Li2KICl2 (I-42m)

Li2KICl2 was derived from Li2TlI3 (P-4m2; itself a constructed crystal) by replacing 66.7% of the I by Cl in an ordered pattern, then replacing Tl by K.

HSE06: hybrid DFT (our DFT code), gave the structure
r2SCAN: meta-GGA DFT (our DFT code), relaxed for itself
PET-MAD-S 1.6: machine-learned potential, relaxed for itself
PBEsol: plane-wave DFT (Quantum ESPRESSO), relaxed for itself

Computing times, on virtual CPUs of a shared AMD EPYC server
Method | k-points | One run
HSE06 (our DFT code) | 4×4×4 | 88 s on 2 CPUs
PBEsol (Quantum ESPRESSO) | 4×4×4 | not given
r2SCAN (our DFT code) | 4×4×4 | 42 s on 1 CPU
MS2 (GPAW) | 4×4×4 | not given
PET-MAD-S 1.6 | n/a | under 1 s on 1 CPU
One run is the wall time to compute the 12-atom cell from scratch, at fixed geometry with those k-points, plus any analysis of its bands, orbitals and charges, which differs between methods.

Spin-orbit coupling is left out of the properties listed below, though the crystal holds I. The formation energy's elemental references include the I2 molecule.

Property | HSE06 | r2SCAN | PET-MAD-S 1.6 | PBEsol
Band gap (eV) | 5.59 | 5.14 | n/a | 4.40
Formation energy (eV/atom) | −1.799 | −1.917 | −1.940 | −1.734
Volume per atom (Å³) | 27.19 | 26.82 | 26.60 | 26.01
Harmonic-mean electron mass (m_e) | 0.408 | 0.433 | n/a | 0.411
Highest TO phonon at Γ (cm⁻¹) | n/a | n/a | 385 | n/a

In HSE06 the gap is indirect. rMS-RPBEl in the program VASP has no result, as its relaxation didn't settle in 14 steps.

At 0 K, PBEsol in our DFT code finds almost no stiffness against one strain.

The crystal is tetragonal, I-42m (No. 121), with a = 5.818 Å, c = 19.277 Å. Its sites are Li 8i (0.226, 0.226, 0.0645); Cl 4c (0, 1/2, 0), 4e (0, 0, 0.1394); I 4e (0, 0, 0.3490); K 4d (0, 1/2, 1/4). Li has 3 Cl at 2.36 to 2.41 and 1 I at 2.80 Å.